Relaxed structures from a DFT study of a Ga dangling bond (backed by two As and one O) near the interface of Al2O3 on Ga-terminated GaAs(001)

They can include metastable forms and reference structures, such as a clean host or a free molecule. Learned potentials proposed many of the starting structures, and made any amorphous part.

A reaction's end (Al56As48Ga56H2O95), relaxed in r2SCAN:
257
Lattice="11.3358 0 0 0 11.3358 0 -0.0466 0.1965 31.2178" pbc="T T T"
O 1.845 4.122 0.206
Ga 8.752 8.592 0.24
Ga 2.606 8.898 0.237
Ga 5.415 0.528 0.424
Ga 5.822 5.525 0.374
Ga 8.365 3.079 0.554
Ga 2.896 2.896 0.996
As 1.361 7.181 1.49
As 7.099 7.258 1.542
As 9.999 4.47 1.61
As 4.195 10.132 1.666
As 9.971 10.073 1.717
As 1.337 1.311 1.833
As 7.08 1.523 1.85
As 4.412 4.42 1.979
Ga 8.52 5.835 3.046
Ga 0.008 8.563 3.044
Ga 5.649 8.656 3.011
Ga 0.027 2.94 3.07
Ga 2.762 5.855 3.061
Ga 8.514 0.021 3.172
Ga 2.832 0.086 3.25
Ga 5.758 2.955 3.348
As 9.894 1.56 4.51
As 1.405 4.38 4.506
As 9.923 7.197 4.521
As 4.219 7.254 4.471
As 7.041 9.994 4.546
As 4.251 1.526 4.632
As 7.181 4.437 4.593
As 1.395 9.959 4.554
Ga 11.319 0.109 5.907
Ga 5.641 5.823 5.907
Ga 11.315 5.767 5.943
Ga 8.488 8.588 5.945
Ga 5.663 0.093 6.001
Ga 2.804 2.969 5.971
Ga 8.529 2.954 5.987
Ga 2.823 8.604 5.972
As 4.244 4.394 7.348
As 9.904 10.034 7.34
As 1.384 1.515 7.361
As 7.083 1.539 7.379
As 9.923 4.36 7.397
As 1.396 7.185 7.371
As 7.052 7.194 7.373
As 4.227 10.019 7.394
Ga 2.798 0.098 8.791
Ga 8.501 0.106 8.767
Ga 11.306 2.918 8.794
Ga 5.638 2.955 8.774
Ga 2.823 5.786 8.776
Ga 8.463 5.758 8.784
Ga 5.642 8.608 8.8
Ga 11.314 8.621 8.777
As 4.225 1.52 10.183
As 9.888 1.499 10.221
As 1.4 4.352 10.154
As 7.047 4.35 10.223
As 4.209 7.21 10.219
As 9.871 7.202 10.176
As 1.388 10.021 10.235
As 7.079 10.038 10.175
Ga -0.018 5.778 11.54
Ga 5.66 0.098 11.587
Ga 2.775 2.925 11.567
Ga 8.43 2.878 11.632
Ga 5.63 5.8 11.62
Ga 8.459 8.616 11.607
Ga 11.309 0.105 11.657
Ga 2.797 8.604 11.683
As 9.916 4.33 12.92
As 4.164 4.355 12.949
As 1.341 7.137 13.046
As 7.005 7.266 13.041
As 4.276 10.051 13.041
As 1.395 1.548 13.052
As 7.009 1.468 13.099
As 9.892 9.987 13.052
Ga 8.499 5.769 14.234
Ga 2.896 0.172 14.429
Ga 5.497 2.951 14.394
Ga 11.287 2.993 14.434
Ga 2.783 5.704 14.435
Ga -0.021 8.592 14.492
Ga 8.442 11.322 14.492
Ga 5.559 8.616 14.588
As 6.999 4.449 15.563
As 9.873 1.503 15.795
As 9.836 7.052 15.818
As 1.585 9.978 15.768
As 4.008 7.191 15.879
As 4.12 1.657 15.983
As 1.362 4.324 15.954
As 7.093 9.96 16.082
Ga 8.215 2.897 16.879
Ga 0.217 0.194 16.96
Ga 5.619 5.813 17.026
Ga 5.804 0.395 17.205
Ga 0.153 5.979 17.315
Ga 8.204 8.021 17.336
Ga 2.369 2.723 17.594
Ga 2.636 8.569 17.651
O 6.977 1.785 17.873
O 6.661 7.155 17.941
O 0.897 7.679 17.9
H 5.028 4.753 18.029
O 1.275 1.239 18.182
O 8.68 3.705 18.45
O 11.148 10.409 18.414
O 4.289 8.375 18.636
O 4.769 11.213 18.666
Al 11.099 8.703 18.809
O 11.233 5.089 18.92
O 9.423 7.999 18.858
O 2.805 3.887 18.997
O 2.294 9.98 19.211
Al 7.521 2.438 19.485
Al 5.804 7.61 19.521
Al 1.092 11.288 19.541
Al 10.005 3.88 19.67
Al 3.992 9.736 19.767
Al 5.191 0.776 20.078
O 6.364 3.776 20.081
Al 4.366 4.042 20.07
Al 1.361 4.75 20.116
O 4.907 6.054 20.218
O 6.9 0.742 20.295
O 9.104 2.311 20.303
O 0.312 3.171 20.343
O 1.862 6.594 20.278
O 7.324 6.905 20.396
O 6.047 9.294 20.413
Al 8.867 7.679 20.57
O -0.031 8.604 20.592
O 4.327 2.216 20.666
Al 7.212 5.196 20.806
O 10.867 11.275 20.765
O 9.027 4.917 20.86
O 1.819 0.884 20.992
Al 3.447 6.685 21.029
O 8.716 9.356 21.107
O 3.799 8.438 21.157
Al 7.306 10.482 21.167
O 4.26 11.004 21.163
Al 9.705 1.119 21.337
O 3.07 4.649 21.271
Al 0.56 7.078 21.408
Al 10.381 9.801 21.597
Al 0.862 2.209 21.665
O 0.296 5.295 21.656
Al 3.36 1.163 21.779
O 9.87 7.142 22.047
O 8.535 0.23 22.207
Al 4.98 9.273 22.232
Al 9.978 5.272 22.391
O 6.741 5.21 22.531
O 10.728 1.838 22.608
O 2.114 2.756 22.817
O 6.438 10.319 22.81
O 3.523 6.535 22.915
Al 2.949 4.476 23.031
O 1.027 7.695 23.019
O 5.998 7.866 23.011
O 6.638 2.138 23.195
O 9.007 3.867 23.312
Al 5.366 6.177 23.306
O 10.704 9.698 23.347
O 3.916 0.859 23.431
Al 7.221 3.802 23.512
O 4.607 4.331 23.613
O 3.669 9.403 23.596
Al 7.588 0.331 23.702
Al 10.622 7.641 23.827
Al 2.623 7.9 23.79
Al 9.812 2.458 23.987
O 10.621 5.843 24.024
Al 7.11 8.842 24.063
Al 5.27 1.679 24.182
O 1.422 0.688 24.273
Al 3.004 10.892 24.435
Al 0.302 10.681 24.529
Al 1.511 2.567 24.604
O 2.004 4.447 24.569
O 8.18 10.199 24.577
O 8.73 7.814 24.675
O 8.693 1.405 24.806
O 11.133 3.076 24.944
O 6.311 0.523 25.105
O 5.309 6.242 25.059
O 1.697 9.711 25.053
O 6.817 4.141 25.192
Al 5 4.424 25.403
Al 10.868 4.8 25.377
O 4.649 2.622 25.513
O 2.303 7.184 25.476
Al 9.409 9.391 25.533
O 10.974 8.187 25.58
O 6.056 8.915 25.575
O 10.502 10.818 25.886
O 3.922 11.348 25.912
Al 2.238 5.458 26.037
Al 1.298 8.457 26.245
Al 7.655 1.157 26.287
O 9.379 5.099 26.294
Al 5.853 7.3 26.319
Al 5.568 10.484 26.288
O 2.018 2.278 26.358
Al 8.946 7.064 26.486
Al 3.684 1.675 26.584
O 3.758 4.849 26.636
O 0.608 5.23 26.734
Al 7.613 4.522 26.766
O 7.326 6.469 26.82
O 7.896 2.671 27.111
O 8.833 8.87 27.117
O 6.841 11.255 27.354
O 4.632 7.217 27.576
Al 10.494 11.082 27.646
Al 0.87 2.267 27.761
O 6.031 4.492 27.829
O 2.072 8.977 27.773
O 4.799 9.831 27.821
O 10.683 3.138 27.926
O 0.692 0.524 28.017
O 9.949 6.87 27.97
Al 10.422 5.143 28.071
O 9.059 0.635 28.187
O 4.346 1.567 28.195
Al 4.493 5.525 28.257
Al 3.732 8.492 28.381
Al 9.059 2.633 28.457
O 10.985 9.641 28.504
O 8.579 4.51 28.637
Al 9.668 8.447 28.788
Al 1.384 10.301 28.947
Al 7.628 10.964 28.939
Al 4.677 11.207 28.855
O 2.944 5.496 29.005
O 1.895 2.857 29.072
Al 6.946 4.876 29.305
O 2.951 11.299 29.36
Al 3.143 1.733 29.541
O 0.078 5.285 29.59
O 8.361 9.538 29.681
Al 1.726 4.589 29.753
O 5.621 5.981 29.762
O 6.104 11.409 29.916
O 3.6 8.597 30.067
O 8.907 2.281 30.223
H 9.631 1.614 30.482
O 9.867 7.648 30.498
O 1.128 10.082 30.704
O 4.046 1.997 31.002
O 7.044 4.341 30.973
Ga 11.243 0.263 31.213
Ga 10.977 6.252 31.176

A reaction's end (Al56As48Ga56H2O95), relaxed in HSE06:
257
Lattice="11.3358 0 0 0 11.3358 0 -0.0466 0.1965 31.2178" pbc="T T T"
Ga 8.668 8.697 0.149
Ga 8.163 2.744 0.25
O 1.737 4.087 0.233
Ga 2.567 8.825 0.223
Ga 5.8 5.5 0.317
Ga 0.13 11.257 0.309
Ga 5.262 0.47 0.48
Ga 2.861 2.904 0.971
As 9.813 4.292 1.38
As 1.255 7.151 1.466
As 7.067 7.266 1.48
As 4.1 10.053 1.7
As 9.894 10.055 1.736
As 1.335 1.335 1.914
As 6.962 1.461 1.868
As 4.37 4.442 1.95
Ga 8.46 5.74 2.913
Ga 11.218 2.967 2.988
Ga 2.692 5.844 3.03
Ga 11.295 8.531 3.049
Ga 5.609 8.604 2.998
Ga 8.447 0.042 3.191
Ga 5.7 2.966 3.329
Ga 2.785 11.346 3.296
As 1.328 4.349 4.447
As 9.849 7.122 4.444
As 9.845 1.561 4.503
As 4.163 7.225 4.458
As 6.998 9.956 4.528
As 4.204 1.507 4.612
As 7.137 4.434 4.566
As 1.321 9.921 4.581
Ga 11.258 0.098 5.91
Ga 2.737 2.946 5.937
Ga 11.269 5.748 5.904
Ga 5.591 5.801 5.892
Ga 8.443 8.533 5.909
Ga 5.626 0.074 5.984
Ga 8.475 2.951 5.974
Ga 2.785 8.574 5.976
As 4.191 4.365 7.322
As 9.851 9.995 7.316
As 1.338 1.499 7.353
As 7.042 1.522 7.365
As 9.884 4.35 7.379
As 1.349 7.154 7.356
As 7.007 7.168 7.361
As 4.191 10.003 7.383
Ga 2.765 0.085 8.784
Ga 8.462 0.081 8.752
Ga 5.595 2.938 8.761
Ga 11.268 2.91 8.786
Ga 8.428 5.744 8.777
Ga 2.786 5.763 8.765
Ga 5.61 8.594 8.794
Ga 11.276 8.602 8.765
As 4.194 1.505 10.181
As 9.856 1.48 10.207
As 1.369 4.335 10.153
As 7.013 4.332 10.211
As 4.177 7.191 10.207
As 9.84 7.187 10.172
As 1.357 10.002 10.222
As 7.048 10.021 10.173
Ga 11.295 5.769 11.542
Ga 5.636 0.089 11.589
Ga 2.752 2.915 11.572
Ga 8.403 2.864 11.626
Ga 5.609 5.789 11.617
Ga 8.436 8.604 11.609
Ga 11.287 0.095 11.652
Ga 2.771 8.591 11.678
As 9.895 4.315 12.918
As 4.147 4.347 12.954
As 1.324 7.127 13.05
As 6.985 7.254 13.046
As 4.254 10.037 13.038
As 1.378 1.534 13.053
As 6.991 1.459 13.101
As 9.876 9.975 13.05
Ga 8.488 5.76 14.243
Ga 2.885 0.162 14.437
Ga 5.486 2.948 14.405
Ga 11.276 2.987 14.438
Ga 2.776 5.704 14.447
Ga 11.304 8.588 14.501
Ga 8.433 11.314 14.492
Ga 5.543 8.612 14.593
As 6.991 4.444 15.58
As 9.87 1.492 15.796
As 9.832 7.046 15.827
As 1.58 9.967 15.781
As 3.998 7.199 15.897
As 4.118 1.646 15.993
As 1.358 4.317 15.958
As 7.085 9.956 16.081
Ga 8.22 2.89 16.895
Ga 0.223 0.196 16.976
Ga 5.618 5.827 17.046
Ga 5.816 0.399 17.229
Ga 0.161 5.981 17.328
Ga 8.201 8.027 17.346
Ga 2.38 2.724 17.607
Ga 2.642 8.587 17.69
O 6.996 1.778 17.891
O 0.9 7.684 17.908
H 5.025 4.756 18.041
O 6.66 7.167 17.955
O 1.292 1.237 18.186
O 11.17 10.413 18.432
O 8.707 3.686 18.461
O 4.31 8.394 18.648
O 4.798 11.226 18.695
Al 11.101 8.707 18.811
O 11.252 5.079 18.924
O 9.422 8.018 18.858
O 2.826 3.883 19.005
O 2.322 9.984 19.217
Al 7.546 2.438 19.502
Al 5.812 7.619 19.545
Al 1.121 11.292 19.554
Al 10.026 3.876 19.686
Al 4.022 9.749 19.792
Al 5.214 0.784 20.112
O 6.385 3.78 20.081
Al 4.382 4.043 20.082
Al 1.377 4.752 20.127
O 4.923 6.058 20.225
O 6.923 0.753 20.322
O 9.131 2.307 20.318
O 1.884 6.594 20.288
O 0.339 3.171 20.353
O 7.343 6.911 20.4
O 6.07 9.305 20.448
Al 8.88 7.693 20.578
O -0.023 8.595 20.586
O 4.354 2.227 20.689
Al 7.226 5.201 20.809
O 10.9 11.28 20.78
O 9.039 4.915 20.861
O 1.857 0.886 20.999
Al 3.468 6.691 21.043
O 8.737 9.371 21.109
O 3.836 8.441 21.164
Al 7.331 10.502 21.209
O 4.281 11.016 21.183
O 3.085 4.652 21.277
Al 9.738 1.123 21.356
Al 0.574 7.073 21.408
O 0.3 5.297 21.646
Al 10.403 9.798 21.59
Al 0.897 2.206 21.668
Al 3.389 1.183 21.818
O 9.886 7.141 22.047
O 8.567 0.241 22.23
Al 5.027 9.267 22.246
Al 9.987 5.268 22.389
O 6.755 5.205 22.526
O 10.768 1.846 22.62
O 2.164 2.738 22.816
O 6.473 10.325 22.845
O 3.548 6.553 22.914
Al 2.984 4.477 23.032
O 1.053 7.685 23.012
O 6.041 7.871 23.039
O 6.675 2.112 23.269
O 9.02 3.858 23.314
Al 5.39 6.185 23.328
O 10.75 9.685 23.324
O 3.987 0.853 23.456
Al 7.229 3.797 23.511
O 4.631 4.376 23.622
O 3.726 9.404 23.599
Al 7.661 0.346 23.758
Al 10.653 7.624 23.822
Al 2.649 7.92 23.788
Al 9.838 2.459 23.998
O 10.633 5.829 24.019
Al 7.137 8.863 24.091
O 1.49 0.681 24.271
Al 5.336 1.617 24.277
Al 3.081 10.894 24.45
Al 0.381 10.662 24.47
Al 1.535 2.567 24.606
O 2.026 4.436 24.552
O 8.245 10.189 24.572
O 8.775 7.812 24.683
O 8.762 1.393 24.837
O 11.158 3.085 24.952
O 1.766 9.686 25.006
O 5.304 6.284 25.08
O 6.423 0.496 25.21
O 6.818 4.213 25.158
Al 5.011 4.456 25.41
Al 10.871 4.804 25.388
O 4.677 2.647 25.515
O 2.322 7.182 25.463
Al 9.484 9.38 25.499
O 11.022 8.173 25.563
O 6.115 8.955 25.625
O 10.611 10.774 25.823
O 3.99 11.394 25.928
Al 2.243 5.46 26.005
Al 1.335 8.463 26.221
O 9.395 5.13 26.323
Al 5.857 7.332 26.342
Al 7.792 1.148 26.414
O 2.023 2.294 26.367
Al 5.649 10.524 26.368
Al 8.964 7.097 26.496
Al 3.7 1.726 26.594
O 3.752 4.87 26.636
Al 7.609 4.57 26.713
O 0.625 5.23 26.725
O 7.343 6.504 26.817
O 7.92 2.777 27.033
O 8.882 8.907 27.094
O 4.613 7.238 27.582
Al 10.535 11.081 27.551
O 6.681 11.491 27.607
O 2.084 9.018 27.743
O 9.072 0.681 27.794
Al 0.858 2.294 27.766
O 6.042 4.53 27.784
O 4.827 9.841 27.841
O 0.692 0.553 28.018
O 10.671 3.16 27.982
O 9.95 6.913 27.985
Al 10.404 5.171 28.08
O 4.347 1.676 28.209
Al 4.502 5.541 28.251
Al 9.011 2.653 28.417
Al 3.741 8.542 28.381
O 11.01 9.696 28.506
O 8.615 4.514 28.72
Al 9.662 8.542 28.756
Al 4.83 11.316 28.762
Al 1.423 10.352 28.909
O 1.859 2.833 29.108
O 3.029 5.376 29.102
Al 7.693 11.454 29.207
Al 6.943 4.859 29.273
O 3.022 11.291 29.276
Al 3.133 1.714 29.522
O 0.095 5.338 29.57
O 5.678 6.026 29.723
O 8.423 9.843 29.707
Al 1.712 4.572 29.778
O 8.29 1.849 29.868
O 3.502 8.484 30.055
O 6.008 11.452 30.074
H 10.762 0.971 30.4
O 9.782 7.721 30.458
O 1.176 10.152 30.694
O 6.913 4.23 30.908
O 3.931 1.964 31.046
Ga 10.858 6.254 31.126

A reaction's end (Al56As48Ga56H2O95), relaxed in HSE06:
257
Lattice="11.3358 0 0 0 11.3358 0 -0.0466 0.1965 31.2178" pbc="T T T"
O 1.848 4.118 0.19
Ga 8.756 8.589 0.231
Ga 2.603 8.893 0.222
Ga 5.405 0.521 0.412
Ga 5.826 5.522 0.362
Ga 8.361 3.078 0.535
Ga 2.891 2.892 0.982
As 1.356 7.18 1.484
As 7.1 7.256 1.536
As 9.996 4.468 1.601
As 4.191 10.126 1.661
As 9.972 10.07 1.714
As 1.332 1.308 1.83
As 7.075 1.522 1.838
As 4.411 4.419 1.969
Ga 8.518 5.833 3.039
Ga 0.006 8.561 3.042
Ga 5.648 8.653 3.005
Ga 0.024 2.94 3.063
Ga 2.759 5.854 3.052
Ga 8.511 0.021 3.164
Ga 2.83 0.084 3.247
Ga 5.756 2.955 3.341
As 9.891 1.56 4.504
As 1.403 4.381 4.501
As 9.921 7.195 4.518
As 4.218 7.253 4.465
As 7.039 9.993 4.54
As 4.25 1.525 4.628
As 7.18 4.437 4.588
As 1.393 9.957 4.553
Ga 11.317 0.109 5.903
Ga 5.639 5.822 5.903
Ga 11.315 5.767 5.941
Ga 8.486 8.588 5.942
Ga 5.663 0.092 5.998
Ga 2.802 2.97 5.967
Ga 8.527 2.953 5.983
Ga 2.823 8.602 5.97
As 4.243 4.394 7.346
As 9.903 10.034 7.338
As 1.382 1.516 7.36
As 7.082 1.539 7.379
As 9.922 4.359 7.396
As 1.396 7.185 7.371
As 7.05 7.194 7.371
As 4.227 10.019 7.393
Ga 2.798 0.099 8.791
Ga 8.501 0.106 8.768
Ga 11.306 2.918 8.795
Ga 5.637 2.956 8.774
Ga 2.824 5.786 8.778
Ga 8.462 5.759 8.783
Ga 5.642 8.608 8.802
Ga 11.313 8.622 8.777
As 4.225 1.521 10.186
As 9.888 1.5 10.224
As 1.4 4.352 10.157
As 7.047 4.351 10.226
As 4.209 7.21 10.223
As 9.871 7.203 10.178
As 1.388 10.021 10.236
As 7.079 10.038 10.178
Ga -0.017 5.78 11.543
Ga 5.66 0.101 11.59
Ga 2.775 2.925 11.574
Ga 8.43 2.879 11.636
Ga 5.633 5.801 11.625
Ga 8.459 8.615 11.611
Ga 11.311 0.106 11.66
Ga 2.796 8.604 11.686
As 9.917 4.331 12.925
As 4.166 4.357 12.957
As 7.006 7.267 13.05
As 4.275 10.052 13.044
As 1.397 1.548 13.06
As 7.009 1.471 13.106
As 1.342 7.138 13.053
As 9.895 9.986 13.055
Ga 8.502 5.768 14.245
Ga 2.899 0.17 14.439
Ga 5.497 2.953 14.406
Ga 11.29 2.997 14.441
Ga 2.786 5.708 14.444
Ga -0.021 8.592 14.5
Ga 8.445 11.323 14.492
Ga 5.559 8.62 14.59
As 7.001 4.451 15.579
As 9.876 1.503 15.798
As 9.838 7.054 15.83
As 1.585 9.974 15.78
As 4.007 7.205 15.889
As 4.122 1.656 15.995
As 1.365 4.326 15.963
As 7.096 9.963 16.081
Ga 8.218 2.893 16.895
Ga 0.22 0.197 16.971
Ga 5.62 5.828 17.038
Ga 5.813 0.396 17.219
Ga 0.155 5.98 17.33
Ga 8.2 8.032 17.343
Ga 2.373 2.723 17.605
Ga 2.634 8.577 17.67
O 6.987 1.78 17.889
O 0.897 7.683 17.913
H 5.022 4.764 18.041
O 6.658 7.171 17.952
O 1.284 1.237 18.187
O 11.157 10.413 18.428
O 8.688 3.691 18.467
O 4.29 8.374 18.649
O 4.786 11.208 18.679
Al 11.098 8.707 18.816
O 11.237 5.078 18.927
O 9.42 8.013 18.861
O 2.811 3.883 19.008
O 2.305 9.982 19.215
Al 7.529 2.441 19.497
Al 5.801 7.61 19.536
Al 1.103 11.287 19.546
Al 10.008 3.878 19.688
Al 4.002 9.735 19.78
Al 5.201 0.77 20.091
O 6.365 3.775 20.086
Al 4.366 4.037 20.08
Al 1.359 4.747 20.127
O 4.913 6.052 20.232
O 6.907 0.738 20.309
O 9.108 2.307 20.319
O 1.866 6.586 20.292
O 0.315 3.171 20.357
O 7.329 6.904 20.399
O 6.047 9.291 20.434
Al 8.867 7.685 20.572
O 11.303 8.598 20.595
O 4.334 2.211 20.669
Al 7.207 5.197 20.811
O 10.873 11.272 20.78
O 9.023 4.916 20.867
O 1.824 0.884 20.995
Al 3.451 6.68 21.039
O 8.718 9.361 21.108
O 3.806 8.432 21.164
Al 7.308 10.483 21.185
O 4.264 11.003 21.169
Al 9.707 1.112 21.347
O 3.074 4.645 21.281
Al 0.559 7.073 21.411
Al 10.382 9.794 21.601
Al 0.863 2.201 21.672
O 0.285 5.298 21.652
Al 3.365 1.161 21.78
O 9.869 7.146 22.047
O 8.538 0.227 22.22
Al 4.992 9.26 22.237
Al 9.973 5.276 22.391
O 6.74 5.206 22.535
O 10.728 1.837 22.615
O 2.114 2.751 22.821
O 6.446 10.311 22.824
O 3.527 6.535 22.919
Al 2.957 4.469 23.036
O 1.031 7.694 23.016
O 6.006 7.863 23.023
O 6.644 2.136 23.212
O 9.006 3.867 23.319
Al 5.369 6.174 23.313
O 10.705 9.689 23.349
O 3.923 0.861 23.431
Al 7.219 3.801 23.517
O 4.612 4.339 23.618
O 3.675 9.402 23.593
Al 7.598 0.331 23.718
Al 10.628 7.644 23.824
Al 2.626 7.903 23.785
Al 9.81 2.458 23.989
O 10.619 5.846 24.019
Al 7.112 8.846 24.073
Al 5.278 1.668 24.196
O 1.427 0.678 24.268
Al 3.011 10.892 24.426
Al 0.311 10.67 24.526
Al 1.508 2.562 24.6
O 2.005 4.44 24.565
O 8.185 10.197 24.588
O 8.737 7.816 24.681
O 8.703 1.4 24.817
O 11.134 3.078 24.939
O 1.709 9.704 25.04
O 6.324 0.519 25.116
O 5.315 6.243 25.064
O 6.818 4.147 25.193
Al 5.005 4.427 25.405
Al 10.869 4.801 25.369
O 4.648 2.624 25.51
O 2.303 7.183 25.468
Al 9.422 9.384 25.529
O 10.984 8.189 25.573
O 6.06 8.914 25.581
O 10.515 10.808 25.881
O 3.931 11.352 25.9
Al 2.24 5.457 26.025
Al 1.304 8.456 26.233
Al 7.678 1.143 26.308
O 9.385 5.105 26.292
Al 5.857 7.298 26.321
Al 5.569 10.484 26.283
O 2.014 2.269 26.351
Al 8.949 7.067 26.484
Al 3.682 1.675 26.574
O 3.757 4.854 26.626
O 0.61 5.232 26.721
Al 7.615 4.528 26.762
O 7.332 6.473 26.821
O 7.893 2.676 27.104
O 8.845 8.872 27.115
O 6.819 11.258 27.364
O 4.632 7.22 27.574
Al 10.491 11.074 27.639
Al 0.867 2.263 27.755
O 6.028 4.498 27.816
O 2.069 8.978 27.762
O 4.792 9.83 27.809
O 10.685 3.142 27.918
O 0.684 0.523 28.011
O 9.954 6.873 27.964
O 9.042 0.63 28.139
Al 10.431 5.149 28.053
O 4.342 1.569 28.185
Al 4.491 5.528 28.247
Al 9.057 2.653 28.44
Al 3.728 8.496 28.372
O 10.986 9.643 28.503
O 8.573 4.514 28.623
Al 9.673 8.448 28.782
Al 4.683 11.213 28.833
Al 1.385 10.3 28.936
Al 7.622 10.957 28.932
O 2.946 5.481 28.992
O 1.893 2.849 29.063
Al 6.941 4.879 29.289
O 2.956 11.294 29.337
Al 3.138 1.724 29.528
O 0.081 5.285 29.578
Al 1.726 4.583 29.739
O 8.364 9.542 29.677
O 5.618 5.976 29.753
O 6.098 11.402 29.911
O 3.589 8.586 30.054
O 8.902 2.279 30.198
H 9.619 1.62 30.451
O 9.867 7.647 30.488
O 1.138 10.086 30.691
O 4.034 1.983 30.992
O 7.048 4.346 30.954
Ga 11.244 0.257 31.196
Ga 10.978 6.25 31.163
